Relaxed surfaces of ZrCa7Ti8N16 (P4mm)

Miller indices refer to the conventional cell with roughly a = 7.5 Å, c = 7.5 Å. A slab's termination, or an adsorbate's site, needn't be the most stable one. Unless it was free, the lattice is the bulk crystal's, which may come from another functional.

A (001) slab (14 Ca, 32 N, 16 Ti and 2 Zr atoms), relaxed in r2SCAN with the first 19 atoms held:
64
Lattice="7.5278 0 0 0 7.5278 0 0 0 27.953" pbc="T T F"
Ca 3.764 0 12.84
N 1.669 1.669 12.762
N 5.859 1.669 12.762
Ca 0 3.764 12.84
Ca 3.764 3.764 12.799
N 1.669 5.859 12.762
N 5.859 5.859 12.762
Zr 0 0 12.966
N 0 0 14.987
Ca 1.869 1.869 15.109
Ca 5.659 1.869 15.109
Ca 1.869 5.659 15.109
Ca 5.659 5.659 15.109
N 3.764 0 15.168
N 0 3.764 15.168
N 3.764 3.764 15.221
Ti 0 0 16.923
Ti 3.764 0 17.014
Ti 0 3.764 17.014
N 0 0 7.58
Ca 1.857 1.858 7.584
Ca 5.67 1.857 7.584
Ca 1.857 5.67 7.584
Ca 5.67 5.67 7.584
N 3.764 0 7.7
N 0 3.764 7.7
N 3.764 3.764 7.836
Ti 0 0 9.418
Ti 3.764 0 9.536
Ti 0 3.764 9.536
Ti 3.764 3.764 9.66
N 1.866 0 10.085
N 5.661 0 10.085
N 0 1.867 10.084
N 0 5.661 10.084
N 3.764 1.859 10.404
N 1.859 3.764 10.405
N 5.669 3.764 10.405
N 3.764 5.668 10.404
Ti 1.828 1.828 10.901
Ti 5.7 1.828 10.901
Ti 1.828 5.7 10.901
Ti 5.7 5.7 10.901
Ti 3.764 3.764 17.17
N 1.865 0 17.433
N 5.663 0 17.433
N 0 1.867 17.428
N 0 5.66 17.428
N 3.764 1.848 17.789
N 3.764 5.679 17.789
N 1.859 3.764 17.916
N 5.669 3.764 17.916
Ti 1.808 1.795 18.353
Ti 5.72 1.795 18.353
Ti 1.808 5.733 18.353
Ti 5.72 5.733 18.353
N 1.629 1.506 20.16
N 5.899 1.506 20.16
N 1.629 6.022 20.16
N 5.899 6.022 20.16
Zr 0 0 20.431
Ca 3.764 0 20.429
Ca 1.825 3.764 20.869
Ca 5.703 3.764 20.869

A (201) slab (28 Ca, 64 N, 32 Ti and 4 Zr atoms), relaxed in r2SCAN with the first 52 atoms held:
128
Lattice="7.5278 0 0 0 16.7424 0 0 0 27.8373" pbc="T T F"
N 3.764 7.613 11.479
N 3.764 15.998 11.452
Ti 1.824 16.478 11.646
Ti 5.703 16.478 11.646
Ti 1.824 8.055 11.749
Ti 5.703 8.055 11.749
N 0 4.21 11.856
N 3.764 4.371 11.937
N 0 12.743 11.937
N 3.764 12.79 11.961
N 1.669 1.472 12.346
N 5.859 1.472 12.346
Ti 0 5.939 12.726
N 1.669 9.651 12.727
N 5.859 9.651 12.727
Ti 3.764 6.02 12.767
Ti 0 14.392 12.767
Ti 3.764 14.475 12.809
N 1.864 6.487 13.002
N 5.663 6.487 13.002
N 1.866 15.145 13.146
N 5.661 15.145 13.146
Ca 1.869 3.479 13.58
Ca 5.659 3.479 13.58
Ca 1.869 11.838 13.603
Ca 5.659 11.838 13.603
Ca 3.764 0.563 14.234
Ca 0 0.599 14.252
Ca 3.764 8.97 14.252
Zr 0 9.083 14.309
N 0 5.649 14.667
N 0 14.004 14.699
N 3.764 5.935 14.814
N 3.764 14.292 14.841
Ti 1.824 6.415 15.008
Ti 5.703 6.415 15.008
Ti 1.824 14.734 15.111
Ti 5.703 14.734 15.111
N 0 10.889 15.218
N 0 2.679 15.299
N 3.764 2.726 15.323
N 3.764 11.05 15.299
N 1.669 8.151 15.708
N 5.859 8.151 15.708
Ti 0 4.328 16.129
Ti 0 12.617 16.088
Ti 3.764 12.699 16.129
N 1.669 16.33 16.089
N 5.859 16.33 16.089
Ti 3.764 4.412 16.171
N 1.864 13.166 16.364
N 5.663 13.166 16.364
N 0 0.91 7.843
Ca 3.764 12.325 7.81
Ca 0 3.919 7.852
N 0 9.577 7.883
N 3.764 1.239 8.04
Ca 3.764 3.769 8.015
N 3.764 9.43 7.951
Zr 0 12.074 8.17
Ti 1.886 9.733 8.341
Ti 5.642 9.733 8.341
Ti 1.817 1.315 8.392
Ti 5.711 1.315 8.392
N 0 5.968 8.841
N 0 14.065 8.756
N 3.764 14.307 8.94
N 3.764 5.943 8.967
N 1.812 11.501 9.141
N 5.716 11.501 9.141
Ti 0 15.918 9.219
Ti 0 7.7 9.319
N 1.64 2.965 9.4
N 5.888 2.965 9.4
Ti 3.764 7.708 9.397
Ti 3.764 16.041 9.357
N 1.844 16.623 9.619
N 5.683 16.623 9.619
N 1.871 8.454 9.752
N 5.657 8.454 9.752
Ca 1.872 5.219 10.272
Ca 5.656 5.219 10.272
Ca 1.884 13.583 10.306
Ca 5.644 13.583 10.306
Ca 3.764 10.65 10.81
Ca 3.764 2.247 10.917
Zr 0 2.434 10.906
Ca 0 10.566 11.033
N 0 15.663 11.224
N 0 7.387 11.341
N 1.862 4.997 16.475
N 5.666 4.997 16.475
Ca 1.885 1.846 16.94
Ca 5.643 1.846 16.94
Ca 1.884 10.195 16.953
Ca 5.644 10.195 16.953
Ca 3.764 7.23 17.607
Ca 0 7.268 17.583
Ca 3.764 15.62 17.594
Zr 0 15.81 17.662
N 0 12.279 18.065
N 0 4.018 18.173
N 3.764 4.087 18.168
N 3.764 12.615 18.162
Ti 1.809 13.137 18.435
Ti 5.719 13.137 18.435
Ti 1.873 4.786 18.508
Ti 5.655 4.786 18.508
N 0 0.895 18.609
N 3.764 9.447 18.631
N 3.764 0.986 18.721
N 0 9.363 18.736
N 1.65 14.946 18.799
N 5.877 14.946 18.799
N 1.897 6.532 18.945
N 5.631 6.532 18.945
Ti 3.764 11.2 19.442
Ti 0 2.697 19.506
Ti 3.764 2.725 19.495
Ti 0 11.089 19.519
Ca 1.894 8.628 19.919
Ca 5.633 8.628 19.919
N 1.891 11.474 19.92
N 5.636 11.474 19.92
Ca 1.883 0.268 19.99
Ca 5.645 0.268 19.99
N 1.871 2.937 19.972
N 5.657 2.937 19.972

A (100) slab (14 Ca, 32 N, 16 Ti and 2 Zr atoms), relaxed in r2SCAN with the first 30 atoms held:
64
Lattice="7.4773 0 0 0 7.5278 0 0 0 28.1803" pbc="T T F"
N 1.025 0 11.274
Ti 2.96 0 11.274
Zr 6.481 0 11.274
N 3.575 1.864 11.274
N 1.206 3.764 11.274
Ti 3.052 3.764 11.274
Ca 6.355 3.764 11.274
N 3.575 5.663 11.274
N 6.277 1.669 12.942
N 6.277 5.859 12.942
N 3.575 0 13.138
Ti 4.412 1.824 13.098
Ca 1.147 1.869 13.143
N 3.896 3.764 13.14
Ca 1.147 5.659 13.143
Ti 4.412 5.703 13.098
N 1.206 0 15.038
Ti 3.052 0 15.038
Ca 6.355 0 15.038
N 3.896 1.866 15.038
N 1.259 3.764 15.038
Ti 3.146 3.764 15.038
Ca 6.315 3.764 15.038
N 3.896 5.661 15.038
N 3.575 0 16.937
Ca 1.147 1.869 16.933
N 3.896 3.764 16.935
Ca 1.147 5.659 16.933
Ti 4.412 1.824 16.977
Ti 4.412 5.703 16.977
N 3.814 1.885 7.401
N 3.814 5.643 7.401
Ti 2.95 0 7.492
Ti 3.021 3.764 7.597
N 1.157 0 7.744
Ca 6.371 0 7.747
N 1.219 3.764 7.931
Ca 6.369 3.764 7.885
N 3.485 0 9.337
Ca 1.17 1.845 9.392
Ti 4.346 1.817 9.385
N 3.885 3.764 9.382
Ca 1.17 5.683 9.392
Ti 4.346 5.71 9.385
N 6.233 1.672 9.563
N 6.233 5.856 9.563
N 6.278 1.713 17.001
N 6.278 5.814 17.001
N 1.11 0 18.839
Zr 6.508 0 18.808
Ca 6.356 3.764 18.788
Ti 3.08 0 18.873
N 3.685 1.858 18.887
N 1.271 3.764 18.918
Ti 3.156 3.764 18.886
N 3.685 5.669 18.887
N 6.334 1.654 20.155
N 6.334 5.873 20.155
Ca 1.16 1.875 20.432
Ca 1.16 5.653 20.432
Ti 4.521 1.814 20.617
Ti 4.521 5.714 20.617
N 3.97 3.764 20.815
N 3.638 0 20.91

A (211) slab (28 Ca, 64 N, 32 Ti and 4 Zr atoms), relaxed in r2SCAN with the first 48 atoms held:
128
Lattice="10.6103 0 0 0.0714 13.0092 0 0 0 27.5801" pbc="T T F"
N 7.37 1.201 11.503
N 1.892 11.514 11.636
N 7.124 5.04 11.658
N 9.485 11.793 11.834
N 3.92 5.476 11.967
Ca 0.862 5.826 12.215
Ti 6.278 9.102 12.161
Ti 0.937 2.531 12.255
Zr 6.114 12.403 12.267
Ca 5.858 2.79 12.385
Ti 5.794 6.132 12.433
Ca 0.589 9.31 12.363
Ti 0.591 12.583 12.394
N 2.822 3.118 12.623
N 8.162 9.643 12.594
N 5.074 10.361 12.864
N 4.618 0.564 13.097
N 10.343 3.609 13.212
N 9.832 7.173 13.171
N 1.499 0.968 13.383
N 6.612 7.657 13.514
Ti 8.867 11.199 13.649
Ti 3.526 4.628 13.743
Ca 3.561 7.966 13.734
Ca 8.802 1.484 13.75
Ti 3.254 1.684 13.891
Ca 8.548 4.968 13.931
Ti 8.531 8.241 13.929
Ca 3.278 11.488 13.909
N 7.442 12.279 14.225
N 5.266 5.468 14.288
N 10.607 11.991 14.263
N 2.101 5.528 14.573
N 7.161 2.832 14.706
N 1.855 9.367 14.728
N 4.144 3.111 14.904
N 9.26 9.802 15.036
Ti 0.937 0.419 15.231
Zr 0.774 3.721 15.337
Ti 6.278 6.857 15.325
Ca 6.203 10.152 15.285
Ca 5.858 0.627 15.433
Ti 5.86 3.9 15.464
Ca 0.589 7.116 15.455
Ti 0.525 10.459 15.502
N 2.822 0.96 15.664
N 8.162 7.445 15.693
N 10.343 1.678 15.934
Ti 8.957 2.69 7.719
Ti 3.553 9.084 7.743
Ca 8.808 5.811 7.905
N 10.602 3.536 7.979
Ca 3.509 12.185 7.978
N 5.044 10.16 8.097
N 7.69 3.748 8.503
N 2.129 9.898 8.626
N 4.007 7.666 8.775
N 1.765 0.51 8.929
N 7.114 7.009 8.869
N 9.181 1.37 8.967
Ti 1.007 4.778 9.117
Ti 6.296 11.23 9.205
Ca 6.317 1.538 9.294
Ca 5.894 4.957 9.345
Ti 5.87 8.239 9.295
Ti 0.532 1.8 9.357
Ca 0.615 11.49 9.435
N 2.79 5.378 9.476
Zr 0.989 8.127 9.477
N 8.097 11.898 9.52
N 10.445 6.181 9.692
N 10.076 9.279 10.184
N 5.123 12.32 10.229
N 4.635 2.904 10.274
N 6.732 9.744 10.32
N 1.198 3.418 10.471
Ti 3.556 6.84 10.531
Ti 8.8 0.301 10.622
Ca 8.817 3.552 10.68
Ca 3.619 10.173 10.722
Ti 3.224 3.943 10.814
Ca 8.56 7.177 10.832
Ti 8.596 10.389 10.751
Ca 3.235 0.708 10.865
N 10.569 1.132 11.212
N 5.308 7.639 11.157
N 2.139 7.931 11.25
N 9.95 4.894 16.158
N 4.992 7.989 16.158
N 4.536 11.504 16.24
N 6.793 5.35 16.518
N 1.382 11.948 16.565
Ti 3.54 2.484 16.748
Ca 3.482 5.719 16.809
Ca 8.9 12.262 16.828
Ti 8.869 8.919 16.858
Ca 3.113 9.386 16.907
Ca 8.5 2.803 16.975
Ti 8.595 6.037 17.039
N 2.023 3.559 17.122
Ti 3.256 12.585 17.057
N 5.361 3.277 17.31
N 0.163 9.666 17.309
N 7.31 9.757 17.504
N 7.075 0.603 17.737
N 1.878 7.081 17.795
N 9.518 7.384 18.037
N 4.04 1.043 18.067
Zr 5.892 8.126 18.081
Ca 0.839 1.479 18.274
Ca 5.736 11.479 18.343
Ti 6.301 4.768 18.354
Ca 0.383 4.935 18.422
Ti 0.909 11.216 18.379
Ti 5.78 1.801 18.474
Ti 0.58 8.214 18.521
N 8.258 5.074 18.738
N 5.187 6.217 18.786
N 2.864 11.647 18.814
N 10.257 12.451 18.782
N 4.508 9.223 19.026
N 9.739 2.71 19.216
Ca 8.535 0.718 19.73
N 6.807 2.935 19.696
Ca 3.279 7.222 19.76
N 1.615 9.357 19.752
Ti 3.181 10.282 19.949
Ti 8.459 3.759 19.993
